Relaxed structures from a DFT study of these cases:
- interstitial B in RuAl (Pm-3m)
- a neutral Al vacancy in RuAl (Pm-3m); reconstructed, with one Ru atom moved from its own site to a site of Al
- B trapped at a vacancy of Al in RuAl (Pm-3m)
- a neutral Ru vacancy in RuAl (Pm-3m)
- B trapped at a vacancy of Ru in RuAl (Pm-3m)
- B migration by the interstitial mechanism in RuAl (Pm-3m)

They can include metastable forms, forms that only their symmetry keeps from distorting, and reference structures, such as a clean host or a free molecule. Many lattices were held, and may come from another functional. Learned potentials proposed many of the starting structures, and made any amorphous part.

A supercell (54 Al, 1 B and 54 Ru atoms), relaxed in r2SCAN:
109
Lattice="8.9562 0 8.9562 0 8.9562 8.9562 -8.9562 0 8.9562" pbc="T T T"
Al -1.51 1.493 4.502
Al 1.493 1.493 4.568
Ru -0.01 2.996 5.992
Al -4.483 1.492 7.436
Al -1.501 1.492 7.472
Al 1.493 1.492 7.464
Al 4.489 1.492 7.471
Al -1.494 4.48 7.484
Al 1.493 4.487 7.471
Ru -8.911 0.044 8.957
Ru -6.014 0.043 8.957
Ru -3.007 0.007 8.957
Ru 0.004 0.002 8.957
Ru 2.983 0.002 8.957
Ru 5.994 0.007 8.957
B -7.463 1.492 8.957
Ru -6.014 2.94 8.957
Ru -3.007 2.978 8.957
Ru 0.004 2.982 8.957
Ru 2.984 2.982 8.957
Ru -2.985 5.971 8.957
Ru 0.008 5.993 8.957
Al -1.501 1.492 10.443
Al 1.493 1.492 10.45
Al 4.489 1.492 10.443
Al -4.476 4.479 10.445
Al -1.494 4.48 10.43
Al 1.494 4.487 10.443
Al 4.481 4.48 10.43
Al -1.493 7.462 10.445
Al -4.483 1.492 10.477
Al 7.469 1.493 10.478
Al 1.493 7.468 10.478
Al -7.463 1.492 10.926
Ru -2.988 2.991 11.937
Ru -0.01 2.996 11.923
Ru 2.997 2.996 11.922
Ru 5.975 2.992 11.938
Ru -5.964 5.967 11.937
Ru -2.985 5.971 11.924
Ru -0.006 5.974 11.938
Ru 2.993 5.974 11.937
Ru -2.981 8.95 11.938
Ru -5.927 3.028 12.011
Ru 8.915 3.028 12.011
Ru -0.042 8.914 12.011
Ru 3.029 8.913 12.011
Al 1.494 1.492 13.346
Al -1.51 1.492 13.412
Al 4.497 1.492 13.412
Al -1.517 4.503 13.412
Al 1.493 4.496 13.412
Al 4.504 4.503 13.412
Al -4.452 7.438 13.412
Al -4.459 1.493 13.458
Al -7.463 4.496 13.458
Al -4.452 4.503 13.459
Al 7.439 4.503 13.459
Al -1.517 7.438 13.459
Al 1.493 7.445 13.459
Al 4.504 7.438 13.459
Ru -5.959 2.996 14.948
Ru -2.981 2.991 14.933
Ru -0.042 3.028 14.86
Ru 3.029 3.027 14.86
Ru 5.968 2.991 14.933
Ru -5.964 5.974 14.933
Ru -2.985 5.971 14.946
Ru -0.006 5.967 14.933
Ru 2.992 5.967 14.933
Ru 5.971 5.971 14.946
Ru 8.951 5.974 14.933
Ru -5.928 8.914 14.86
Ru -2.988 8.95 14.933
Ru -0.01 8.945 14.948
Ru 2.997 8.945 14.948
Ru 5.975 8.95 14.932
Al 1.493 1.493 15.944
Al -1.487 1.492 16.393
Al -4.476 4.48 16.44
Al -1.493 4.479 16.425
Al 1.493 4.472 16.393
Al 4.48 4.479 16.425
Al -7.463 7.468 16.393
Al -4.476 7.462 16.425
Al -1.494 7.462 16.44
Al 1.493 7.454 16.428
Al 4.48 7.461 16.44
Al 7.463 7.462 16.425
Ru 0.045 2.941 17.913
Ru -2.962 2.978 17.913
Ru 0.008 5.948 17.913
Ru 2.978 5.948 17.913
Ru -5.978 5.992 17.913
Ru -2.985 5.971 17.913
Al -1.493 4.479 19.401
Al 1.494 4.472 19.434
Al -4.476 7.462 19.401
Al -1.494 7.461 19.387
Al 1.494 7.453 19.399
Al 4.481 7.461 19.387
Ru -2.985 5.97 20.881
Ru -0.006 5.967 20.894
Ru -2.988 8.95 20.894
Ru -0.01 8.945 20.879
Ru 2.997 8.945 20.879
Al -1.517 7.438 22.368
Al 1.494 7.445 22.368
Ru -0.042 8.913 23.816

A supercell (53 Al, 1 B and 54 Ru atoms), relaxed in r2SCAN:
108
Lattice="8.9562 0 8.9562 0 8.9562 8.9562 -8.9562 0 8.9562" pbc="T T T"
Ru 0.093 0.093 3.076
Ru 2.894 0.091 3.075
Ru 0.09 2.896 3.074
Al -1.571 1.493 4.479
B 1.486 1.492 4.476
Ru 0.089 0.088 5.884
Ru 2.895 0.092 5.883
Ru 0.093 2.893 5.881
Ru 2.896 2.896 5.884
Ru -2.975 2.991 5.977
Ru -0.006 5.961 5.977
Al -1.475 4.46 7.445
Al -4.479 1.493 7.463
Al -1.48 1.493 7.451
Al 1.493 1.492 7.542
Al 4.466 1.493 7.451
Al 1.492 4.466 7.451
Ru -0.005 2.991 8.946
Ru 2.99 2.991 8.947
Ru -2.986 0.001 8.957
Ru 5.971 0.001 8.957
Ru -5.965 2.991 8.967
Ru -2.986 2.985 8.957
Ru 5.971 2.985 8.957
Ru -2.986 5.971 8.957
Ru 0 5.971 8.957
Ru 2.985 5.971 8.957
Ru -0.006 8.95 8.967
Al -7.464 1.491 10.368
Al -1.492 1.493 10.45
Al -1.496 4.481 10.446
Al 1.492 4.478 10.449
Al 4.481 4.481 10.447
Al -4.492 1.493 10.463
Al 1.492 1.493 10.452
Al 4.477 1.493 10.45
Al 7.476 1.493 10.463
Al -4.497 4.46 10.469
Al -1.475 7.482 10.469
Al 1.493 7.476 10.462
Ru -2.996 2.991 11.936
Ru -0.004 2.989 11.939
Ru 2.988 2.989 11.939
Ru 5.979 2.991 11.937
Ru -5.966 5.961 11.936
Ru -2.986 5.971 11.942
Ru -0.005 5.981 11.936
Ru 2.99 5.98 11.937
Ru 5.971 5.971 11.942
Ru -2.976 8.952 11.937
Ru -6.066 2.892 12.034
Al -4.401 1.492 13.435
Al -1.491 1.493 13.435
Al 1.493 1.493 13.436
Al 4.476 1.493 13.435
Al -4.491 4.465 13.434
Al -1.494 4.479 13.434
Al 1.493 4.476 13.435
Al 4.478 4.479 13.435
Al 7.477 4.465 13.434
Al -7.464 4.558 13.436
Al 1.492 7.384 13.434
Al -4.478 7.463 13.434
Al -1.48 7.477 13.434
Al 4.465 7.476 13.434
Ru -2.994 2.991 14.933
Ru -0.004 2.989 14.931
Ru 2.989 2.989 14.932
Ru -5.965 5.962 14.933
Ru -2.986 5.971 14.927
Ru -0.006 5.979 14.933
Ru 2.991 5.98 14.933
Ru 5.971 5.971 14.926
Ru -5.967 8.952 14.932
Ru -2.976 8.951 14.933
Ru 5.961 8.951 14.933
Al -1.492 1.493 16.42
Al 1.492 1.493 16.417
Al -4.496 4.46 16.402
Al -1.497 4.481 16.424
Al 1.492 4.478 16.42
Al 4.482 4.482 16.424
Al -7.464 7.464 16.42
Al -4.474 7.46 16.424
Al -1.476 7.481 16.402
Al 1.492 7.476 16.407
Al 4.461 7.481 16.402
Al 7.459 7.46 16.424
Ru -0.006 2.991 17.922
Ru -2.985 5.971 17.914
Ru 0 5.971 17.913
Ru 2.985 5.971 17.913
Ru -5.965 8.951 17.923
Ru -0.006 8.951 17.903
Ru 2.991 8.951 17.903
Al -1.475 4.46 19.425
Al 1.492 4.467 19.417
Al -4.496 7.482 19.425
Al -1.496 7.461 19.403
Al 1.493 7.465 19.406
Al 4.481 7.461 19.403
Ru -0.005 5.963 20.893
Ru -2.995 8.952 20.893
Ru -0.004 8.953 20.895
Ru 2.988 8.953 20.895
Al -1.493 7.463 22.391
Al 1.492 7.465 22.391
Ru -0.004 8.952 23.888

A supercell (54 Al, 1 B and 53 Ru atoms), relaxed in r2SCAN:
108
Lattice="8.9562 0 8.9562 0 8.9562 8.9562 -8.9562 0 8.9562" pbc="T T T"
Ru 0.044 0.042 2.802
Al -1.484 1.472 4.454
Al 1.497 1.498 4.471
Ru 0.007 0.007 5.957
Ru -2.985 2.969 5.97
Ru -0.004 2.975 5.97
Al 1.498 4.472 7.45
Al -4.501 1.474 7.471
Al -1.487 1.485 7.471
Al 1.491 1.492 7.468
Al 4.47 1.499 7.45
Al -1.506 4.466 7.453
Ru -0.011 5.948 8.945
Ru 2.958 5.984 8.95
Ru -6.169 0.042 8.999
Ru -3.004 0.007 8.963
Ru 0.006 0.007 8.969
Ru 2.991 0.005 8.958
Ru -2.987 2.974 8.952
Ru 0.005 2.993 8.958
Ru 2.982 2.983 8.953
Ru 5.982 2.958 8.95
B -8.48 0.458 9.39
Al -1.491 1.494 10.447
Al 1.493 1.494 10.448
Al -4.456 4.501 10.432
Al 4.476 4.477 10.434
Al -1.502 7.453 10.438
Al -4.483 1.497 10.454
Al 4.473 1.504 10.457
Al 7.412 1.5 10.459
Al -1.508 4.469 10.451
Al 1.504 4.474 10.457
Al 1.502 7.408 10.463
Al -7.271 1.688 10.646
Ru 0.001 0.002 11.942
Ru -2.985 2.991 11.949
Ru -0.002 2.984 11.94
Ru 2.988 2.988 11.949
Ru -5.966 5.972 11.95
Ru -2.978 5.979 11.949
Ru -0.009 5.979 11.914
Ru 5.968 2.995 11.951
Ru 8.944 3.005 11.959
Ru -5.89 3.067 12.022
Ru 2.996 5.968 11.952
Ru 3.004 8.946 11.959
Al -1.504 1.496 13.428
Al 1.499 1.5 13.432
Al 4.479 1.478 13.435
Al -1.485 4.483 13.44
Al 1.477 4.48 13.435
Al 4.481 4.48 13.436
Al 7.462 4.488 13.443
Al -4.473 7.472 13.44
Al -1.469 7.488 13.408
Al 1.472 7.472 13.409
Al 4.488 7.463 13.443
Al -4.458 1.476 13.455
Al -7.481 4.499 13.454
Al -4.432 4.524 13.48
Ru -5.967 2.99 14.926
Ru -2.978 2.992 14.933
Ru -0.008 2.96 14.934
Ru 2.996 2.996 14.92
Ru -5.964 5.979 14.932
Ru -2.962 5.995 14.949
Ru -0.004 5.977 14.929
Ru 2.969 5.971 14.925
Ru 5.964 5.964 14.918
Ru 8.95 5.989 14.943
Ru -2.98 8.953 14.93
Ru 2.974 8.953 14.926
Ru 5.989 8.951 14.944
Al -1.507 1.485 16.409
Al 1.508 1.512 16.361
Al -4.475 4.482 16.428
Al -1.471 4.454 16.442
Al 1.473 4.456 16.427
Al 4.488 4.489 16.419
Al -7.472 7.45 16.409
Al 4.464 7.45 16.409
Al 7.441 7.441 16.399
Al -4.502 7.486 16.441
Al -1.479 7.478 16.436
Al 1.485 7.469 16.427
Ru 3.003 3.004 17.903
Ru -2.984 5.973 17.909
Ru 0.007 5.953 17.919
Ru 2.973 5.969 17.908
Ru 5.99 5.991 17.907
Ru 5.945 8.945 17.9
Ru 0.043 2.792 17.954
Al -1.485 4.457 19.384
Al 1.497 4.474 19.411
Al 4.468 7.448 19.408
Al -4.5 7.472 19.385
Al -1.491 7.466 19.396
Al 1.493 7.466 19.403
Ru -2.988 5.969 20.882
Ru -0.005 5.972 20.889
Ru 5.979 8.949 20.869
Ru -2.985 8.952 20.889
Ru 2.983 8.955 20.896
Al -1.504 7.453 22.379
Al 1.495 7.453 22.385
Ru -0.011 8.946 23.866
Ru 2.959 8.949 23.891

A supercell (54 Al, 1 B and 53 Ru atoms), relaxed in r2SCAN:
108
Lattice="8.9562 0 8.9562 0 8.9562 8.9562 -8.9562 0 8.9562" pbc="T T T"
Ru -2.984 0.027 3.01
Al -1.482 1.513 4.485
Al 1.494 1.497 4.48
Ru -2.98 0.011 5.977
Ru 0.001 0.004 5.974
Ru 2.993 0.011 5.982
Ru 0.009 2.995 5.982
Ru 2.978 2.981 5.994
Al -4.463 1.516 7.462
Al -1.486 1.497 7.466
Al 1.487 1.49 7.479
Al 4.505 1.488 7.484
Al -1.481 4.508 7.462
Al 1.485 4.508 7.484
Ru -5.948 0.022 8.957
Ru -2.985 0 8.957
Ru -2.963 2.995 8.957
Ru -0.006 3.017 8.957
Ru 2.984 2.987 8.957
Ru -0.058 6.228 8.956
Al -1.486 1.497 10.447
Al 1.487 1.49 10.434
Al 4.505 1.488 10.429
Al -4.489 4.47 10.427
Al 1.485 4.508 10.429
Al 4.477 4.48 10.426
Al -7.45 1.509 10.466
Al -4.463 1.516 10.451
Al 7.483 1.526 10.48
Al -1.481 4.508 10.451
Al 1.523 7.487 10.48
Al -1.614 7.346 10.69
Ru -5.975 0.016 11.925
Ru -2.981 0.011 11.937
Ru 0.001 0.004 11.94
Ru 2.993 0.011 11.931
Ru -8.942 2.984 11.925
Ru -5.966 2.994 11.944
Ru -2.979 2.998 11.943
Ru 0.009 2.995 11.931
Ru 2.978 2.981 11.919
Ru 5.966 2.99 11.941
Ru -5.962 5.981 11.942
Ru 2.986 5.969 11.941
Ru 5.963 5.966 11.938
Ru -0.007 8.952 11.939
Ru -3.045 5.915 12.004
Ru 0.024 5.976 11.966
Al -4.486 1.505 13.428
Al -1.482 1.514 13.429
Al 1.494 1.496 13.433
Al 4.47 1.504 13.441
Al -7.455 4.473 13.428
Al -1.473 4.471 13.45
Al 1.501 4.473 13.441
Al 4.448 4.451 13.403
Al 7.483 4.47 13.42
Al -4.489 7.486 13.45
Al 1.51 7.477 13.441
Al 4.468 7.486 13.42
Al -4.509 4.451 13.467
Al -1.504 7.455 13.457
Ru -2.984 0.027 14.903
Ru 2.982 0.016 14.944
Ru -2.991 2.99 14.928
Ru 0.014 2.984 14.944
Ru 2.99 2.993 14.926
Ru 5.977 2.997 14.927
Ru 5.912 5.915 14.865
Ru -5.97 5.969 14.928
Ru -2.993 5.967 14.931
Ru 0.009 5.978 14.933
Ru 2.994 5.98 14.927
Al 7.342 7.345 16.179
Al -1.474 1.526 16.388
Al 1.506 1.508 16.403
Al -4.479 4.481 16.443
Al -1.497 4.485 16.413
Al 1.512 4.496 16.419
Al 4.467 4.47 16.443
Al -7.434 7.486 16.389
Al -4.474 7.462 16.413
Al -1.491 7.468 16.419
Al 1.494 7.474 16.422
Al 4.505 7.478 16.418
Ru -2.946 2.965 17.913
Ru 0.019 3.01 17.913
Ru 2.967 2.97 17.913
Ru -5.995 6.013 17.913
Ru -2.981 5.979 17.913
Ru -0.004 5.976 17.913
Ru 2.992 5.996 17.913
Ru 5.968 5.972 17.913
B 8.237 8.243 17.911
Ru 6.226 8.901 17.912
Ru -0.008 8.953 17.913
Ru 3.014 8.953 17.913
Al -1.497 4.485 19.412
Al 1.512 4.496 19.407
Al -4.474 7.462 19.413
Al -1.491 7.468 19.407
Al 1.494 7.474 19.403
Al 4.505 7.478 19.407
Ru 0.008 5.978 20.893
Al -1.504 7.455 22.369
Al 1.51 7.477 22.384
Ru 0.024 5.975 23.859
Ru -0.007 8.951 23.888

A supercell (54 Al, 1 B and 53 Ru atoms), relaxed in r2SCAN:
108
Lattice="8.9562 0 8.9562 0 8.9562 8.9562 -8.9562 0 8.9562" pbc="T T T"
Ru -0.089 0.09 2.76
Al 1.469 1.483 4.444
Al -1.488 1.488 4.508
Ru 2.977 0.004 5.975
Ru 0.004 2.978 5.964
Ru 2.98 2.973 5.973
Ru 0.001 5.966 5.968
Al -4.481 1.491 7.462
Al -1.49 1.49 7.471
Al 1.488 1.491 7.472
Al 4.508 1.486 7.486
Al -1.491 4.481 7.462
Al 1.495 4.482 7.464
Ru 0.005 6.04 8.949
Ru -2.994 -0.001 8.955
Ru 6.193 0.089 9.047
Al 8.882 0.074 9.028
Ru 6.036 2.92 9.036
Ru -2.984 2.985 8.95
Ru 0.001 2.994 8.955
Ru 2.993 2.98 8.952
Ru 2.991 5.966 8.956
Al -4.479 1.493 10.448
Al -1.489 1.489 10.443
Al 1.49 1.49 10.443
Al 4.444 1.491 10.447
Al -4.477 4.477 10.443
Al -1.493 4.479 10.448
Al 1.496 4.482 10.444
Al 4.486 4.47 10.443
Al -7.326 1.557 10.51
Al -1.557 7.325 10.51
Al 1.553 7.403 10.511
B 7.25 1.704 10.648
Ru 6.037 0.079 11.875
Ru 8.877 2.92 11.875
Ru -2.982 2.982 11.944
Ru 0.006 2.981 11.939
Ru 2.991 2.983 11.945
Ru 6.003 2.953 11.913
Ru 0.006 5.975 11.945
Ru 5.973 5.965 11.945
Ru 2.982 8.95 11.945
Ru -5.961 3.01 11.969
Ru -3.01 5.961 11.969
Ru 3.001 5.955 11.962
Al -4.477 1.483 13.433
Al -1.489 1.489 13.438
Al 1.492 1.486 13.442
Al 4.486 1.482 13.425
Al -7.486 4.465 13.42
Al -4.482 4.482 13.437
Al -1.483 4.477 13.433
Al 1.488 4.482 13.438
Al 4.48 4.477 13.431
Al 7.474 4.47 13.425
Al -4.465 7.486 13.42
Al -1.483 7.487 13.4
Al 1.466 7.49 13.403
Al 4.474 7.469 13.438
Ru -3.011 3.011 14.915
Ru 0.005 2.989 14.933
Ru 3.001 3.005 14.909
Ru 5.972 2.985 14.918
Ru -5.951 5.951 14.906
Ru -2.973 5.976 14.929
Ru -0.004 5.979 14.931
Ru 2.974 5.982 14.936
Ru 5.952 5.955 14.909
Ru -5.966 8.955 14.924
Ru -2.978 8.952 14.92
Ru 0.002 8.955 14.918
Ru 5.967 8.951 14.933
Al -1.559 1.56 16.287
Al 1.554 1.562 16.364
Al -1.487 4.448 16.442
Al -4.465 4.465 16.441
Al 1.469 4.452 16.445
Al 4.474 4.483 16.422
Al -7.402 7.403 16.366
Al 7.395 7.402 16.364
Al -4.482 7.461 16.42
Al -1.491 7.468 16.428
Al 1.49 7.466 16.426
Al 4.505 7.487 16.446
Ru 2.983 2.99 17.906
Ru -2.98 5.964 17.908
Ru 0.002 5.957 17.91
Ru 2.98 5.977 17.916
Ru 5.967 5.973 17.907
Ru -6.04 8.952 17.905
Ru 0.003 8.954 17.91
Ru 3 8.955 17.911
Ru -0.089 2.764 18.003
Al 1.473 4.449 19.398
Al -1.491 4.512 19.403
Al -4.482 7.46 19.401
Al -1.49 7.466 19.399
Al 1.488 7.468 19.4
Al 4.508 7.483 19.398
Ru 0.004 5.967 20.893
Ru 2.98 5.976 20.889
Ru -2.981 8.951 20.896
Ru 0.003 8.954 20.904
Ru 2.99 8.952 20.893
Al -1.486 7.465 22.398
Al 1.492 7.465 22.399
Ru 0.006 8.95 23.965
